Relaxed surfaces of Fe10Ga3Sb4 (P63/m)

Miller indices refer to the conventional cell with roughly a = 10.9 Å, c = 5.1 Å. A slab's termination, or an adsorbate's site, needn't be the most stable one. Unless it was free, the lattice is the bulk crystal's, which may come from another functional.

A (10-10) slab (40 Fe, 12 Ga and 16 Sb atoms, net moment 102.2 μB), relaxed in r2SCAN:
68
Lattice="5.1002 0 0 0 10.895 0 0 0 33.0359" pbc="T T F"
Sb 1.275 1.542 7.055
Sb 3.825 7.832 7.883
Fe 0.002 10.252 8.011
Fe 2.548 10.252 8.011
Sb 1.275 5.381 8.697
Fe 0.022 2.912 9.091
Fe 2.528 2.912 9.091
Fe 1.275 0.817 9.647
Ga 3.825 0.808 9.598
Ga 1.275 9.262 9.902
Fe 3.825 9.294 10.063
Fe 0.013 7.146 10.364
Fe 2.537 7.146 10.364
Sb 3.825 4.828 10.58
Ga 1.275 2.546 11.339
Fe 3.825 2.401 11.411
Fe 0.004 -0.001 11.859
Fe 2.546 -0.001 11.859
Fe 1.275 8.637 12.221
Ga 3.825 8.296 12.268
Sb 1.275 6.064 12.662
Fe 2.571 3.751 13.142
Fe 5.079 3.751 13.142
Fe 1.275 1.518 13.579
Ga 3.825 1.613 13.718
Fe 3.825 10.076 13.978
Ga 1.275 10.039 14.191
Fe 2.567 7.841 14.385
Fe 5.084 7.841 14.385
Sb 3.825 5.444 14.923
Sb 1.275 3.22 15.546
Fe 0.026 0.707 15.716
Fe 2.524 0.707 15.716
Sb 3.825 9.248 16.441
Sb 1.275 7.095 16.595
Fe 2.576 4.741 17.32
Fe 5.075 4.741 17.32
Sb 3.825 2.227 17.49
Sb 1.275 0.004 18.113
Fe 0.017 8.501 18.651
Fe 2.534 8.501 18.651
Ga 3.825 6.304 18.844
Fe 1.275 6.266 19.058
Ga 1.275 3.834 19.318
Fe 3.825 3.93 19.457
Fe 0.021 1.696 19.894
Fe 2.529 1.696 19.894
Sb 3.825 10.278 20.374
Fe 3.825 7.705 20.814
Ga 1.275 8.047 20.768
Fe 2.554 5.449 21.177
Fe 5.096 5.449 21.177
Fe 1.275 3.046 21.625
Ga 3.825 2.902 21.697
Sb 1.275 0.619 22.456
Fe 2.563 9.197 22.672
Fe 5.087 9.197 22.672
Fe 1.275 7.049 22.973
Ga 3.825 7.08 23.134
Ga 1.275 4.639 23.438
Fe 3.825 4.63 23.389
Fe 2.572 2.535 23.944
Fe 5.078 2.535 23.944
Sb 3.825 0.066 24.339
Fe 2.553 6.091 25.025
Fe 5.098 6.091 25.025
Sb 1.275 8.511 25.153
Sb 3.825 3.906 25.981

A (11-21) slab (60 Fe, 18 Ga and 24 Sb atoms, net moment 155.1 μB), relaxed in r2SCAN with the first 41 atoms held:
102
Lattice="12.0297 0 0 -2.7714 11.7061 0 0 0 26.8792" pbc="T T F"
Ga 10.335 1.66 11.229
Fe 5.562 2.899 11.381
Ga 0.851 4.165 11.403
Fe 1.081 1.367 11.578
Ga -1.46 10.275 11.753
Fe 5.859 11.541 11.775
Ga 3.857 1.074 11.927
Fe 1.076 10.258 12.076
Sb 1.209 7.588 12.176
Fe 8.424 11.33 12.224
Fe 8.636 8.74 12.293
Sb 3.784 9.855 12.509
Ga 4.168 4.556 12.683
Fe 3.889 7.096 12.764
Sb 6.692 7.008 12.91
Fe -0.467 2.968 13.048
Fe -0.581 5.578 12.981
Sb 7.105 1.471 13.243
Fe 6.62 4.237 13.203
Fe 1.988 5.395 13.333
Fe 2.162 2.734 13.44
Fe 2.336 0.073 13.546
Sb 9.249 3.997 13.636
Fe 9.734 1.231 13.676
Fe 4.792 2.5 13.831
Fe 2.134 11.596 13.898
Sb 6.891 10.166 13.969
Fe -2.335 10.078 14.115
Ga 0.157 0.912 14.196
Sb 9.799 7.32 14.37
Fe 4.947 8.434 14.586
Fe 5.159 5.844 14.655
Sb 0.344 9.586 14.704
Fe 0.478 6.916 14.803
Ga 0.468 4.394 14.952
Fe 7.724 5.633 15.104
Ga 3.014 6.899 15.126
Fe 3.243 4.101 15.301
Ga 3.473 1.303 15.476
Fe 10.792 2.569 15.498
Ga 6.019 3.808 15.651
Fe 0.331 2.931 7.286
Ga 10.673 1.168 7.611
Fe 0.576 11.661 7.802
Fe 0.975 0.567 7.852
Ga -1.22 9.923 8.04
Ga 2.621 2.332 8.091
Fe 8.281 10.412 8.135
Sb -1.099 4.834 8.293
Fe -1.22 7.514 8.592
Sb 1.464 7.031 8.846
Sb 4.404 4.246 8.964
Fe 1.586 4.417 9.011
Fe 9.481 2.754 9.189
Sb 2.141 10.372 9.427
Fe 9.461 0.21 9.463
Fe 4.497 1.486 9.527
Fe 0.102 2.507 9.612
Sb 7.129 1.278 9.686
Fe 9.398 9.054 9.917
Fe 9.205 11.656 9.894
Fe 2.512 0.031 10.032
Fe 4.709 10.288 10.047
Fe -0.023 8.923 10.132
Sb 4.896 7.546 10.171
Ga 7.115 9.729 10.43
Fe 7.618 7.274 10.451
Sb 7.661 4.519 10.6
Fe 2.879 2.975 10.735
Fe 2.861 5.714 10.785
Fe 10.4 4.163 10.992
Sb 10.183 6.832 11.045
Fe 5.997 1.279 15.844
Sb 3.411 10.354 15.888
Fe -1.27 11.394 16.057
Sb 8.722 0.932 16.281
Fe 1.569 2.629 16.306
Fe 6.012 9.902 16.417
Ga 6.461 7.42 16.48
Fe 1.654 5.602 16.683
Fe 1.574 8.274 16.719
Sb 8.696 9.601 16.719
Fe 8.901 6.885 16.819
Fe 4.178 8.144 16.93
Fe 4.526 5.671 17.008
Fe 4.397 2.763 17.146
Sb 9.282 4.199 17.215
Fe -0.095 3.981 17.404
Fe 6.952 5.231 17.461
Sb -0.6 6.847 17.539
Fe 6.93 2.688 17.651
Sb -0.128 1.191 17.789
Fe 2.667 1.15 17.881
Sb 0.116 10.188 18.095
Fe 2.897 4.291 18.216
Fe 2.749 9.54 18.367
Sb 5.371 0.6 18.604
Ga 2.895 6.92 18.615
Ga 5.319 4.338 19.011
Fe 0.969 5.426 19.061
Ga 1.3 2.888 19.379
Fe 3.828 2.49 19.545

A (10-11) slab (60 Fe, 18 Ga and 24 Sb atoms, net moment 155.4 μB), relaxed in r2SCAN with the first 41 atoms held:
102
Lattice="10.895 0 0 5.4475 10.7256 0 0 0 27.7402" pbc="T T F"
Fe 4.748 7.294 11.269
Fe 14.825 9.76 11.355
Fe 10.895 1.213 11.627
Ga 10.044 3.894 11.627
Ga 6.298 9.257 11.627
Fe 12.413 3.391 11.899
Fe 11.595 5.857 11.984
Fe 7.154 0.036 12.293
Sb 6.034 2.612 12.32
Sb 13.131 8.025 12.292
Fe 8.588 2.189 12.548
Fe 7.854 4.694 12.675
Sb 9.246 7.131 12.776
Fe 8.489 9.696 12.87
Ga 2.468 1.429 12.959
Fe 3.741 3.627 13.251
Sb 5.448 5.798 13.496
Fe 4.748 8.481 13.465
Ga 9.277 0.133 13.66
Fe 6.237 10.602 13.798
Fe 10.895 2.425 13.87
Fe 10.106 4.974 13.942
Ga 12.513 4.717 14.081
Sb 10.895 9.778 14.244
Fe 11.595 7.095 14.275
Fe 7.154 1.223 14.489
Ga 8.427 3.421 14.781
Fe 7.854 5.881 14.871
Sb 7.097 8.445 14.964
Fe 3.041 0.157 15.066
Fe 2.307 2.661 15.192
Sb 4.861 2.238 15.421
Fe 3.741 4.814 15.447
Sb 14.106 7.551 15.448
Fe 9.377 1.459 15.842
Fe 15.643 9.719 15.756
Ga 0.851 0.956 16.113
Fe 10.895 3.638 16.113
Ga 10.044 6.319 16.113
Fe 12.413 5.817 16.385
Fe 11.595 8.282 16.471
Ga 10.079 1.402 7.187
Fe 11.532 3.505 7.555
Sb 13.209 5.702 7.609
Sb 6.053 0.032 7.684
Fe 1.461 1.084 7.847
Fe 12.575 8.324 7.921
Sb 9.169 4.606 8.038
Fe 7.913 2.187 8.206
Fe 14.004 10.516 8.204
Ga 7.908 9.668 8.325
Fe 8.415 7.225 8.563
Fe 3.805 1.11 8.818
Sb 5.507 3.337 8.904
Fe 4.647 5.983 8.979
Ga 14.746 8.37 9.087
Fe 5.407 10.609 9.341
Fe 6.243 8.166 9.412
Fe 10.377 2.499 9.543
Ga 2.046 2.793 9.455
Fe 11.475 4.789 9.653
Sb 10.861 7.379 9.715
Fe 12.614 9.547 10.025
Ga 8.461 1.038 10.334
Fe 7.958 3.472 10.289
Sb 7.012 5.946 10.421
Fe 2.145 0.451 10.548
Fe 8.463 8.553 10.579
Sb 10.27 10.534 10.919
Fe 3.883 2.368 10.953
Sb 3.17 5.128 10.953
Fe 7.021 2.488 16.79
Sb 6.038 5.052 16.831
Sb 13.178 10.465 16.828
Fe 8.661 4.487 17.159
Fe 7.859 7.024 17.187
Sb 9.33 9.59 17.302
Fe 2.965 1.35 17.439
Ga 2.461 3.807 17.393
Fe 3.711 6.059 17.724
Fe 10.32 0.077 18.086
Sb 5.467 8.209 18.059
Ga 8.942 2.16 18.233
Fe 10.928 4.878 18.234
Fe 11.524 2.337 18.275
Fe 10.089 7.347 18.36
Ga 12.492 7.239 18.653
Fe 11.653 9.601 18.764
Sb 5.389 1.529 18.851
Fe 7.075 3.769 18.933
Fe 7.957 8.362 19.189
Fe 13.138 5.05 19.49
Ga 8.35 5.932 19.504
Fe 2.901 2.647 19.56
Sb 1.73 0.212 19.709
Fe 9.478 3.825 19.831
Fe 3.741 7.231 19.845
Sb 4.757 4.784 20.056
Sb 14.033 9.889 20.107
Fe 10.294 1.388 20.2
Fe 10.864 5.952 20.328
Ga 11.692 3.496 20.69

A (20-21) slab (60 Fe, 18 Ga and 24 Sb atoms, net moment 156.4 μB), relaxed in r2SCAN with the first 43 atoms held:
102
Lattice="10.895 0 0 5.4475 13.8951 0 0 0 25.9561" pbc="T T F"
Sb 7.097 6.051 10.82
Ga 6.298 9.485 10.862
Fe 10.106 2.435 10.973
Fe 12.602 11.125 11.007
Ga 1.618 2.237 11.187
Fe 4.748 7.512 11.157
Ga 7.916 12.658 11.187
Fe 7.854 3.593 11.559
Sb 3.211 5.36 11.566
Fe 0 0 11.728
Sb 13.131 8.535 11.89
Fe 8.489 10.302 11.897
Ga 8.427 1.237 12.269
Fe 11.595 6.383 12.298
Ga 14.725 11.658 12.269
Fe 3.741 2.77 12.449
Fe 6.237 11.46 12.483
Ga 10.044 4.41 12.594
Sb 9.246 7.845 12.636
Fe 12.602 12.957 12.702
Fe 2.307 0.65 12.903
Fe 4.748 9.344 12.853
Fe 12.413 4.022 13.013
Sb 10.895 10.823 13.171
Sb 4.861 0.324 13.256
Fe 7.854 5.505 13.327
Fe 10.895 1.872 13.46
Fe 8.489 12.134 13.592
Sb 6.034 3.42 13.663
Sb 5.448 6.816 13.748
Fe 14.825 13.617 13.906
Fe 8.588 3.094 14.016
Fe 11.595 8.295 14.067
Fe 3.741 4.682 14.217
Sb 7.097 9.795 14.283
Ga 6.298 13.229 14.325
Fe 10.106 6.179 14.436
Fe 7.154 0.974 14.47
Fe 4.748 11.256 14.621
Ga 2.468 2.507 14.65
Ga 12.513 5.981 14.65
Fe 7.854 7.337 15.022
Sb 14.106 9.104 15.029
Fe 0.885 0.619 7.275
Fe 9.004 10.991 7.477
Ga 7.72 8.917 7.642
Ga 6.838 12.086 7.551
Sb 3.182 1.688 8.053
Fe 15.546 12.855 8.091
Fe 13.224 13.639 8.286
Ga 9.671 1.325 8.425
Fe 5.303 10.132 8.419
Fe 8.386 6.631 8.553
Ga 13.827 11.248 8.627
Ga 3.83 7.89 8.665
Fe 11.727 2.67 8.849
Sb 9.295 4.004 8.931
Fe 8.864 13.073 8.897
Fe 6.207 7.803 9.118
Fe 12.738 9.145 9.349
Fe 4.84 5.733 9.467
Fe 7.832 10.803 9.526
Fe 1.161 0.282 9.579
Sb 10.949 7.038 9.614
Sb 10.404 10.405 9.616
Fe 7.72 1.775 9.903
Fe 8.539 8.4 10.108
Fe 5.495 11.925 10.105
Sb 11.411 13.491 10.142
Sb 5.398 3.105 10.201
Fe 3.923 9.843 10.439
Fe 14.278 13.401 10.429
Fe 11.51 4.53 10.588
Fe 3.676 0.957 10.685
Fe 10.902 3.753 15.096
Fe 3.018 0.06 15.49
Ga 8.261 4.955 15.608
Fe 11.672 10.164 15.621
Sb 13.136 12.426 15.622
Ga 9.229 1.51 15.748
Fe 0.792 1.274 15.914
Fe 3.749 6.523 15.924
Fe 7.078 2.816 16.158
Ga 10.061 8.261 16.179
Sb 9.291 11.361 16.158
Fe 2.367 4.408 16.293
Fe 15.626 13.136 16.342
Fe 12.419 7.658 16.357
Sb 5.4 0.845 16.585
Fe 10.911 5.625 16.74
Fe 7.755 9.176 16.735
Sb 4.798 4.036 16.914
Fe 2.817 2.046 17.088
Fe 9.4 3.576 17.179
Sb 5.724 10.853 17.159
Fe 8.638 6.628 17.288
Sb 6.091 7.151 17.276
Ga 11.703 3.386 17.776
Fe 7.251 4.621 17.85
Sb 7.003 13.6 17.925
Fe 10.333 1.362 17.972
Sb 7.906 2.252 18.803

A (20-21) slab (60 Fe, 18 Ga and 24 Sb atoms, net moment 155.3 μB), relaxed in r2SCAN with the first 42 atoms held:
102
Lattice="10.895 0 0 5.4475 13.8951 0 0 0 25.9632" pbc="T T F"
Sb 9.246 7.845 10.941
Fe 12.602 12.957 11.007
Fe 2.307 0.65 11.207
Fe 4.748 9.344 11.157
Fe 12.413 4.022 11.318
Sb 10.895 10.823 11.476
Sb 4.861 0.324 11.561
Fe 7.854 5.505 11.632
Fe 10.895 1.872 11.764
Fe 8.489 12.134 11.897
Sb 6.034 3.42 11.968
Sb 5.448 6.816 12.053
Fe 14.825 13.617 12.211
Fe 8.588 3.094 12.321
Fe 11.595 8.295 12.371
Fe 3.741 4.682 12.522
Sb 7.097 9.795 12.588
Ga 6.298 13.229 12.63
Fe 10.106 6.179 12.741
Fe 7.154 0.974 12.775
Fe 4.748 11.256 12.926
Ga 2.468 2.507 12.955
Ga 12.513 5.981 12.955
Fe 7.854 7.337 13.327
Sb 14.106 9.104 13.334
Fe 10.895 3.744 13.496
Fe 3.041 0.151 13.665
Sb 13.131 12.279 13.658
Ga 9.277 1.507 14.037
Ga 8.427 4.981 14.037
Fe 11.595 10.127 14.067
Fe 3.741 6.514 14.217
Fe 0.789 1.309 14.251
Ga 10.044 8.154 14.362
Sb 9.246 11.589 14.404
Fe 7.154 2.806 14.47
Fe 15.643 13.088 14.621
Fe 2.307 4.394 14.671
Fe 12.413 7.766 14.781
Sb 5.448 0.672 14.939
Sb 4.861 4.068 15.024
Fe 7.854 9.249 15.095
Fe 11.321 2.507 7.283
Ga 10.151 0.351 7.451
Sb 9.236 4.139 7.515
Fe 8.181 1.741 8.185
Fe 1.457 0.475 8.39
Sb 11.605 13.519 8.405
Fe 5.544 12.078 8.531
Sb 5.61 2.809 8.585
Fe 11.531 4.563 8.871
Fe 3.994 10.102 8.901
Fe 14.086 13.149 8.971
Ga 6.356 9.524 9.072
Fe 3.835 0.83 9.191
Sb 6.971 5.975 9.199
Ga 2.034 2.582 9.25
Ga 8.069 12.508 9.345
Fe 10.338 2.385 9.403
Fe 12.642 11.19 9.372
Fe 4.779 7.586 9.496
Sb 3.181 5.278 9.595
Fe 7.828 3.588 9.877
Sb 13.122 8.518 9.967
Fe 16.318 13.852 10.176
Fe 8.366 10.297 10.324
Ga 8.44 1.24 10.573
Fe 11.661 6.368 10.657
Ga 14.669 11.63 10.746
Fe 3.868 2.754 10.791
Fe 6.244 11.485 10.807
Ga 10.014 4.458 10.856
Fe 10.9 5.632 15.177
Fe 3.1 1.963 15.318
Sb 6.011 7.234 15.368
Sb 5.446 10.629 15.579
Fe 9.531 3.424 15.652
Fe 8.549 6.853 15.722
Fe 11.585 12.041 15.756
Fe 3.716 8.432 15.954
Fe 10.066 9.852 16.127
Fe 7.235 4.7 16.278
Ga 2.5 6.224 16.311
Sb 7.058 13.743 16.336
Fe 10.047 1.04 16.366
Ga 11.913 2.805 16.395
Ga 12.459 9.824 16.482
Fe 7.931 11.055 16.663
Fe 10.922 7.543 16.86
Sb 13.98 12.728 16.886
Fe 3.137 3.935 17.058
Sb 7.637 2.162 17.198
Fe 11.684 5.031 17.488
Ga 8.507 8.716 17.587
Fe 14.654 10.179 17.604
Ga 9.313 5.546 17.678
Fe 7.087 6.71 17.72
Fe 13.195 8.008 17.914
Fe 9.96 3.181 17.95
Sb 5.398 4.678 18.354
Sb 4.819 7.924 18.598
Fe 2.936 5.752 18.661

A (11-20) slab (40 Fe, 12 Ga and 16 Sb atoms, net moment 104.6 μB), relaxed in r2SCAN:
68
Lattice="5.1002 0 0 0 18.8707 0 0 0 29.4488" pbc="T T F"
Sb 3.825 8.695 7.299
Fe 0.025 10.728 8.493
Fe 2.525 10.728 8.493
Sb 1.275 13.092 8.655
Fe 0.074 7.035 8.898
Fe 2.476 7.035 8.898
Ga 1.275 9.029 9.749
Sb 1.275 4.832 10.087
Fe 3.825 8.643 10.183
Ga 3.825 11.202 10.542
Fe 1.275 11.293 10.614
Ga 3.825 6.168 10.773
Fe 0.012 13.332 11.129
Fe 2.538 13.332 11.129
Fe 1.275 7.215 11.283
Sb 1.275 15.623 12.038
Fe 0.029 9.498 12.132
Fe 2.521 9.498 12.132
Sb 3.825 3.053 12.199
Sb 3.825 18.076 12.464
Fe 0.038 5.391 12.699
Fe 2.512 5.391 12.699
Fe 3.825 11.685 12.92
Ga 1.275 11.946 12.944
Fe 3.825 7.535 12.977
Sb 3.825 14.204 13.376
Fe 2.579 1.257 13.725
Fe 5.072 1.257 13.725
Ga 1.275 7.483 13.668
Sb 1.275 3.555 14.239
Fe 2.551 16.356 14.328
Fe 5.099 16.356 14.328
Ga 3.825 9.782 14.424
Fe 1.275 9.925 14.369
Ga 1.275 18.524 15.025
Fe 0.001 11.95 15.12
Fe 2.549 11.95 15.12
Fe 3.825 18.381 15.079
Sb 3.825 5.88 15.21
Fe 0.029 8.179 15.724
Fe 2.522 8.179 15.724
Ga 3.825 1.953 15.781
Sb 1.275 14.102 16.073
Fe 1.275 1.9 16.472
Ga 3.825 16.36 16.504
Fe 1.275 16.622 16.528
Fe 2.589 4.045 16.75
Fe 5.062 4.045 16.75
Sb 1.275 10.23 16.985
Sb 1.275 6.383 17.25
Fe 2.579 18.808 17.317
Fe 5.071 18.808 17.317
Sb 3.825 12.683 17.411
Fe 3.825 2.22 18.166
Fe 2.562 14.974 18.32
Fe 5.088 14.974 18.32
Ga 1.275 3.267 18.676
Fe 3.825 17.013 18.834
Ga 1.275 17.104 18.907
Fe 1.275 0.792 19.266
Sb 3.825 4.604 19.362
Ga 3.825 0.406 19.699
Fe 2.624 2.401 20.551
Fe 5.027 2.401 20.551
Sb 3.825 15.215 20.793
Fe 2.575 17.578 20.956
Fe 5.075 17.578 20.956
Sb 1.275 0.74 22.15

A (11-20) slab (60 Fe, 18 Ga and 24 Sb atoms, net moment 154.6 μB), relaxed in r2SCAN:
102
Lattice="5.1002 0 0 0 18.8707 0 0 0 34.8963" pbc="T T F"
Sb 3.825 8.802 7.266
Fe 0.025 10.834 8.463
Fe 2.525 10.834 8.463
Sb 1.275 13.197 8.669
Fe 0.075 7.126 8.85
Fe 2.475 7.126 8.85
Ga 1.275 9.113 9.704
Sb 1.275 4.916 10.015
Fe 3.825 8.711 10.159
Ga 3.825 11.264 10.521
Fe 1.275 11.362 10.584
Ga 3.825 6.225 10.704
Fe 1.275 7.299 11.248
Fe 0.014 13.38 11.164
Fe 2.536 13.38 11.164
Sb 3.825 3.015 12.136
Fe 0.034 9.541 12.123
Fe 2.516 9.541 12.123
Sb 1.275 15.688 12.078
Sb 3.825 17.958 12.507
Fe 0.019 5.407 12.611
Fe 2.531 5.407 12.611
Fe 3.825 7.577 12.923
Fe 3.825 11.683 12.903
Ga 1.275 11.918 12.932
Sb 3.825 14.18 13.453
Fe 2.557 1.213 13.724
Fe 5.093 1.213 13.724
Ga 1.275 7.461 13.655
Sb 1.275 3.585 14.044
Ga 3.825 9.757 14.414
Fe 1.275 9.882 14.362
Fe 0.012 16.294 14.411
Fe 2.538 16.294 14.411
Sb 3.825 5.751 15.037
Ga 1.275 18.406 15.033
Fe 2.575 11.976 15.083
Fe 5.075 11.976 15.083
Fe 3.825 18.371 15.108
Fe 0.028 8.069 15.737
Fe 2.522 8.069 15.737
Ga 3.825 1.864 15.811
Sb 1.275 14.201 15.847
Fe 1.275 1.832 15.961
Ga 3.825 16.439 16.59
Fe 0.003 3.924 16.673
Fe 2.547 3.924 16.673
Fe 1.275 16.658 16.706
Sb 1.275 10.322 16.894
Fe 0 0 17.448
Fe 2.55 0 17.448
Sb 1.275 6.262 17.423
Sb 3.825 12.609 17.474
Sb 3.825 8.549 18.002
Fe 3.825 2.213 18.19
Fe 2.553 14.946 18.223
Fe 5.097 14.946 18.223
Ga 1.275 2.431 18.306
Fe 3.825 17.039 18.935
Sb 3.825 4.67 19.049
Ga 1.275 17.007 19.085
Fe 2.578 10.802 19.159
Fe 5.072 10.802 19.159
Fe 1.275 0.5 19.788
Fe 0.025 6.895 19.813
Fe 2.525 6.895 19.813
Ga 3.825 0.464 19.863
Sb 1.275 13.12 19.859
Fe 2.562 2.577 20.485
Fe 5.088 2.577 20.485
Fe 3.825 8.989 20.534
Ga 1.275 9.114 20.482
Sb 3.825 15.285 20.853
Ga 3.825 11.41 21.241
Fe 0.007 17.658 21.173
Fe 2.543 17.658 21.173
Sb 1.275 4.691 21.444
Ga 3.825 6.952 21.964
Fe 1.275 7.188 21.993
Fe 1.275 11.294 21.973
Fe 2.57 13.464 22.286
Fe 5.081 13.464 22.286
Sb 1.275 0.913 22.39
Sb 3.825 3.182 22.818
Fe 2.584 9.33 22.774
Fe 5.066 9.33 22.774
Sb 1.275 15.855 22.761
Fe 3.825 11.571 23.648
Fe 2.564 5.49 23.732
Fe 5.086 5.49 23.732
Ga 1.275 12.645 24.192
Fe 3.825 7.509 24.312
Ga 1.275 7.607 24.375
Fe 1.275 10.16 24.737
Sb 3.825 13.955 24.881
Ga 3.825 9.758 25.192
Fe 2.625 11.744 26.046
Fe 5.025 11.744 26.046
Sb 3.825 5.673 26.227
Fe 2.575 8.037 26.433
Fe 5.075 8.037 26.433
Sb 1.275 10.069 27.63

A (0001) slab (60 Fe, 18 Ga and 24 Sb atoms, net moment 155.1 μB), relaxed in r2SCAN with the first 41 atoms held:
102
Lattice="10.895 0 0 -5.4475 9.4354 0 0 0 29.5537" pbc="T T F"
Fe 0 0 12.24
Fe 0.7 3.916 12.213
Fe -2.406 6.871 12.213
Fe 1.707 8.084 12.213
Fe 3.741 1.352 12.267
Fe 7.854 2.564 12.267
Fe 4.748 5.52 12.267
Ga 8.427 0.443 13.515
Ga 1.618 1.916 13.515
Fe -0.789 2.208 13.515
Sb 5.448 3.145 13.515
Sb -1.649 4.66 13.515
Sb 2.236 5.677 13.515
Ga 6.298 7.076 13.515
Fe 3.93 7.648 13.515
Sb -0.587 8.534 13.515
Fe -3.141 9.015 13.515
Fe 0 0 14.79
Fe 3.741 1.352 14.763
Fe 7.854 2.564 14.763
Fe 0.7 3.916 14.817
Fe 4.748 5.52 14.763
Fe -2.406 6.871 14.817
Fe 1.707 8.084 14.817
Fe 8.588 0.421 16.065
Sb 6.034 0.902 16.065
Fe 1.518 1.787 16.065
Ga -0.851 2.359 16.065
Sb 3.211 3.759 16.065
Sb 7.097 4.775 16.065
Sb 0 6.29 16.065
Fe 6.237 7.227 16.065
Ga 3.83 7.519 16.065
Ga -2.979 8.992 16.065
Fe 0 0 17.34
Fe 0.7 3.916 17.314
Fe -2.406 6.871 17.314
Fe 1.707 8.084 17.314
Fe 3.741 1.352 17.367
Fe 7.854 2.564 17.367
Fe 4.748 5.52 17.367
Fe 3.679 1.222 7.302
Fe 7.997 2.575 7.302
Fe 4.666 5.638 7.302
Fe 0 0 7.43
Sb 5.448 3.145 8.002
Ga 8.388 0.332 8.16
Ga 1.541 2.005 8.16
Ga 6.413 7.098 8.16
Sb -1.612 4.61 8.289
Sb 2.261 5.734 8.289
Sb -0.649 8.526 8.289
Fe -0.816 2.113 8.642
Fe 4.025 7.672 8.642
Fe -3.21 9.085 8.642
Fe 3.689 1.454 9.652
Fe 7.791 2.467 9.652
Fe 0.678 3.9 9.657
Fe 4.863 5.514 9.652
Fe -2.409 6.898 9.657
Fe 1.731 8.072 9.657
Fe 0 0 9.807
Fe 8.544 0.408 10.834
Fe 1.529 1.832 10.834
Fe 6.27 7.195 10.834
Sb 5.988 0.828 10.862
Sb 3.17 3.836 10.862
Sb 7.184 4.772 10.862
Ga -0.864 2.351 11.033
Sb 0 6.29 10.951
Ga 3.843 7.511 11.033
Ga -2.979 9.008 11.033
Ga 8.404 0.44 18.542
Ga 1.626 1.937 18.542
Ga 6.312 7.059 18.542
Sb 5.448 3.145 18.625
Fe -0.8 2.209 18.706
Sb -1.718 4.646 18.704
Sb 2.283 5.624 18.704
Fe 3.935 7.638 18.706
Sb -0.565 8.601 18.704
Fe -3.135 9.024 18.706
Fe 0 0 19.91
Fe 3.727 1.377 19.904
Fe 7.839 2.539 19.904
Fe 0.617 3.919 19.897
Fe 4.776 5.519 19.904
Fe -2.362 6.942 19.897
Fe 1.745 8.01 19.897
Fe 8.576 0.377 20.93
Fe 1.486 1.82 20.93
Fe 6.281 7.239 20.93
Sb 6.049 0.89 21.301
Ga -0.906 2.28 21.34
Sb 3.194 3.752 21.301
Sb 7.1 4.793 21.301
Ga 3.926 7.51 21.34
Ga -3.02 9.08 21.34
Sb 0 6.29 21.515
Fe 0.749 3.826 22.259
Fe -2.509 6.874 22.259
Fe 1.76 8.172 22.259
